Relaxed structures from a DFT study of the etch step (*O)2SiF2 + HF(g) → (*O)SiF3 + *OH (HF breaking the Si-O back bond, with a neighbouring group of the surface as the proton's relay; once the site has reacted with 1 HF) on amorphous SiO2 with 4.1 OH per nm²

They can include metastable forms and reference structures, such as a clean host or a free molecule. Learned potentials proposed many of the starting structures, and made any amorphous part.

A slab (F3H13O59Si29), relaxed in r2SCAN+rVV10 with the first 34 atoms held:
104
Lattice="12.0481 0 0 -0.1842 12.0409 0 0 0 25" pbc="T T F"
H 6.495 8.504 6
H 1.397 2.37 6.221
H 5.891 4.253 6.189
H 11.44 11.547 6.236
O 0.269 11.59 6.618
O 0.771 2.226 6.933
O 8.161 3.645 7.092
H 10.634 4.226 7.212
Si 6.606 3.958 7.436
Si 6.571 8.685 7.449
Si 0.771 0.764 7.654
O 7.192 10.182 7.744
H 2.94 4.14 7.884
Si 9.444 3.98 8.027
O 5.941 2.668 8.148
O 7.549 7.546 8.092
O 5.076 8.57 8.086
O 2.237 0.405 8.21
O 6.488 5.182 8.481
O 9.145 0.083 8.704
O 11.695 0.874 8.784
O 9.067 5.368 8.81
O 3.884 10.753 8.875
O 9.703 2.679 8.951
Si 7.654 6.183 8.968
Si 7.948 10.878 9
Si 3.326 0.06 9.346
Si 10.2 1.178 9.301
Si 4.285 9.267 9.312
O 8.806 9.659 9.647
O 2.968 8.441 9.835
O 6.863 11.426 10.101
O 5.329 9.28 10.562
O 2.308 11.819 10.685
Si 2.944 4.269 9.351
O 2.968 5.867 9.495
O 4.481 1.15 9.66
Si 5.347 2.52 9.65
O 4.315 3.705 9.998
O 1.714 3.58 10.188
O 7.344 6.471 10.524
Si 2.87 7.022 10.59
O 6.577 2.673 10.69
O 10.269 1.045 10.905
Si 9.271 9.521 11.195
O 1.457 6.795 11.353
O 10.82 9.898 11.384
O 4.173 7.037 11.569
Si 1.283 3.247 11.729
Si 7.149 11.527 11.709
O 11.721 3.063 11.801
O 9.015 8.037 11.752
O 9.043 3.145 11.912
Si 7.689 7.13 11.949
Si 4.992 8.41 11.919
Si 10.373 2.198 12.044
Si 7.525 2.538 12
O 7.778 0.957 12.143
O 8.379 10.548 12.064
Si 2.058 0.272 12.152
O 2.039 1.897 12.245
O 0.366 11.779 12.322
O 6.441 8.019 12.503
O 1.692 4.524 12.67
Si 11.647 10.407 12.667
Si 1.22 6.078 12.789
O 5.958 11.175 12.751
O 4.011 9.237 12.896
O 8.007 6.036 13.076
O 0.605 9.211 13.065
O 6.756 3.059 13.323
O 2.798 11.605 13.278
O 11.743 6.139 13.352
O 10.413 1.478 13.489
O 2.041 7.04 13.833
H 7.225 3.649 13.948
O 10.669 10.85 13.896
Si 3.445 10.29 13.986
Si 1.293 8.421 14.312
H 6.581 1.45 14.398
Si 6.101 11.23 14.398
Si 10.755 0.307 14.537
Si 8.243 6.212 14.677
O 6.711 0.649 14.933
Si 11.298 6.551 14.884
O 9.723 6.83 14.93
O 2.359 9.482 14.909
O 7.169 10.125 14.947
O 4.645 10.771 14.941
H 8.088 10.417 14.973
O 8.087 4.665 15.157
O 0.078 0.758 15.272
O 0.094 7.909 15.287
H 7.137 8.1 15.265
O 7.155 7.142 15.406
O 9.528 0.171 15.603
O 11.578 5.351 15.934
H 0.421 0.228 15.995
H 8.268 4.363 16.049
H 0.43 5.123 16.171
F 8.368 2.299 16.665
Si 8.909 0.844 16.912
F 7.604 11.991 17.525
F 10.038 0.987 17.997
